Relaxed structures: Fm-3m Al(111) on Fm-3m Ag(111)

13 cells of Al(111) on 12 of Ag(111), with [13-4] along [1-21]; the film is strained by −1.4% and −1.4% in the plane and +1.3% along its normal. The learned potential PET-MAD placed the film on the substrate, for up to three pairs of terminations. DFT then relaxed up to 6 Å on each side of the interface, with the rest of the substrate held and the rest of the film rigid, and the same atoms of each slab alone.

The interface (Ag60Al78), relaxed in r2SCAN+rVV10:
138
Lattice="0 10.0004 0 -8.6606 -5.0002 0 0 0 38.4" pbc="T T F"
Ag -8.659 -3.334 7.502
Ag -7.216 -0.834 7.502
Ag -4.329 -0.834 7.502
Ag -8.659 1.666 7.502
Ag -5.772 1.666 7.502
Ag -2.886 1.666 7.502
Ag -7.216 4.166 7.502
Ag -4.329 4.166 7.502
Ag -1.442 4.166 7.502
Ag -5.772 6.666 7.502
Ag -2.886 6.666 7.502
Ag -1.442 9.166 7.502
Ag -7.216 -2.504 9.861
Ag -8.659 -0.004 9.861
Ag -5.773 -0.004 9.861
Ag -2.886 -0.004 9.861
Ag -7.216 2.496 9.861
Ag -4.329 2.496 9.861
Ag -1.442 2.496 9.861
Ag -8.659 4.996 9.861
Ag -5.773 4.996 9.861
Ag -2.886 4.996 9.861
Ag -4.329 7.497 9.861
Ag -1.442 7.496 9.861
Ag -7.217 -4.167 12.21
Ag -5.774 -1.667 12.21
Ag -2.887 -1.667 12.21
Ag -7.217 0.833 12.21
Ag -4.33 0.833 12.21
Ag -1.443 0.833 12.21
Ag -5.774 3.333 12.21
Ag -2.887 3.333 12.21
Ag 0 3.334 12.21
Ag -4.33 5.834 12.21
Ag -1.443 5.834 12.21
Ag 0 8.334 12.21
Ag -7.221 -0.854 14.534
Ag -4.324 -0.822 14.533
Ag -5.748 6.657 14.537
Ag -1.436 -0.824 14.582
Ag -0.002 1.648 14.565
Ag -8.66 1.655 14.583
Ag -5.78 1.678 14.56
Ag -2.897 1.679 14.556
Ag -1.439 4.147 14.56
Ag -7.202 4.16 14.589
Ag -4.306 4.173 14.56
Ag -2.857 6.666 14.558
Ag -7.161 -2.591 16.874
Ag -4.261 -2.43 16.864
Ag -5.853 -0.013 16.858
Ag -2.965 0.094 16.912
Ag -1.472 2.442 16.947
Ag -4.403 2.554 16.937
Ag -0.013 4.876 16.921
Ag -5.669 5.025 16.921
Ag -2.806 5.03 16.946
Ag -7.283 2.453 16.964
Ag -8.608 4.986 16.966
Ag -1.44 7.576 16.955
Al -3.321 1.826 19.23
Al -1.374 3.854 19.214
Al -4.095 4.545 19.224
Al -0.049 8.402 19.231
Al -2.722 -0.919 19.295
Al -7.977 0.773 19.277
Al -0.726 1.14 19.26
Al -5.984 2.639 19.266
Al -6.784 5.388 19.265
Al -2.097 6.447 19.263
Al -7.391 -1.875 19.352
Al -5.316 -0.07 19.392
Al -4.789 7.23 19.375
Al -6.272 -3.134 21.641
Al -4.25 -1.208 21.649
Al -6.927 -0.422 21.64
Al -2.25 0.717 21.603
Al -4.916 1.487 21.624
Al -7.596 2.264 21.61
Al -0.267 2.649 21.606
Al -2.928 3.408 21.572
Al -5.6 4.17 21.6
Al -8.259 4.947 21.613
Al -0.935 5.346 21.583
Al -3.602 6.098 21.61
Al -1.591 8.033 21.609
Al -7.76 -3.533 23.934
Al -5.761 -1.609 23.934
Al -8.426 -0.84 23.934
Al -1.098 -0.455 23.934
Al -3.763 0.314 23.934
Al -6.428 1.083 23.934
Al -1.764 2.237 23.934
Al -4.429 3.006 23.934
Al -7.094 3.776 23.934
Al -2.43 4.929 23.934
Al -5.095 5.699 23.934
Al -0.432 6.853 23.934
Al -3.097 7.622 23.934
Al -7.316 -1.994 26.26
Al -2.652 -0.84 26.26
Al -5.317 -0.071 26.26
Al -7.982 0.699 26.26
Al -0.654 1.083 26.26
Al -3.319 1.852 26.26
Al -5.983 2.622 26.26
Al -8.648 3.391 26.26
Al -1.32 3.776 26.26
Al -3.985 4.545 26.26
Al -6.65 5.314 26.26
Al -1.986 6.468 26.26
Al -4.651 7.237 26.26
Al -6.204 -3.151 28.579
Al -4.205 -1.228 28.579
Al -6.87 -0.458 28.579
Al -2.207 0.695 28.579
Al -4.871 1.465 28.579
Al -7.536 2.234 28.579
Al -0.208 2.618 28.579
Al -2.873 3.388 28.579
Al -5.538 4.157 28.579
Al -8.203 4.926 28.579
Al -0.874 5.311 28.579
Al -3.539 6.08 28.579
Al -1.54 8.003 28.579
Al -7.764 -3.537 30.916
Al -5.765 -1.614 30.916
Al -8.43 -0.845 30.916
Al -1.102 -0.46 30.916
Al -3.767 0.309 30.916
Al -6.432 1.078 30.916
Al -1.768 2.232 30.916
Al -4.433 3.001 30.916
Al -7.098 3.771 30.916
Al -2.434 4.925 30.916
Al -5.099 5.694 30.916
Al -0.436 6.848 30.916
Al -3.101 7.617 30.916

The strained slab of Fm-3m Al(111) alone (Al78), relaxed in r2SCAN+rVV10:
78
Lattice="0 10.0004 0 -8.6606 -5.0002 0 0 0 25.6" pbc="T T F"
Al -4.738 -2.731 6.995
Al -7.403 -1.961 6.995
Al -2.74 -0.807 6.995
Al -5.405 -0.038 6.995
Al -8.069 0.731 6.995
Al -0.741 1.116 6.995
Al -3.406 1.885 6.995
Al -6.071 2.654 6.995
Al -1.407 3.808 6.995
Al -4.072 4.577 6.995
Al -6.737 5.347 6.995
Al -2.074 6.5 6.995
Al -0.075 8.424 6.995
Al -6.277 -3.121 9.342
Al -4.278 -1.198 9.342
Al -6.943 -0.429 9.342
Al -2.279 0.725 9.342
Al -4.944 1.494 9.342
Al -7.609 2.264 9.342
Al -0.281 2.648 9.342
Al -2.946 3.417 9.342
Al -5.61 4.187 9.342
Al -8.275 4.956 9.342
Al -0.947 5.341 9.342
Al -3.612 6.11 9.342
Al -1.613 8.033 9.342
Al -7.824 -3.504 11.637
Al -5.826 -1.581 11.637
Al -8.491 -0.812 11.637
Al -1.162 -0.427 11.637
Al -3.827 0.342 11.637
Al -6.492 1.112 11.637
Al -1.829 2.265 11.637
Al -4.493 3.035 11.637
Al -7.158 3.804 11.637
Al -2.495 4.958 11.637
Al -5.16 5.727 11.637
Al -0.496 6.881 11.637
Al -3.161 7.65 11.637
Al -7.38 -1.966 13.963
Al -2.717 -0.812 13.963
Al -5.382 -0.042 13.963
Al -8.046 0.727 13.963
Al -0.718 1.111 13.963
Al -3.383 1.881 13.963
Al -6.048 2.65 13.963
Al -1.385 3.804 13.963
Al -4.049 4.573 13.963
Al -6.714 5.343 13.963
Al -2.051 6.496 13.963
Al -4.715 7.266 13.963
Al -0.052 8.419 13.963
Al -6.268 -3.123 16.282
Al -4.27 -1.199 16.282
Al -6.934 -0.43 16.282
Al -2.271 0.724 16.282
Al -4.936 1.493 16.282
Al -7.601 2.262 16.282
Al -0.273 2.647 16.282
Al -2.937 3.416 16.282
Al -5.602 4.186 16.282
Al -8.267 4.955 16.282
Al -0.939 5.339 16.282
Al -3.603 6.109 16.282
Al -1.605 8.032 16.282
Al -7.828 -3.509 18.619
Al -5.83 -1.586 18.619
Al -8.495 -0.816 18.619
Al -1.166 -0.432 18.619
Al -3.831 0.337 18.619
Al -6.496 1.107 18.619
Al -1.833 2.261 18.619
Al -4.497 3.03 18.619
Al -7.162 3.799 18.619
Al -2.499 4.953 18.619
Al -5.164 5.722 18.619
Al -0.5 6.876 18.619
Al -3.165 7.645 18.619
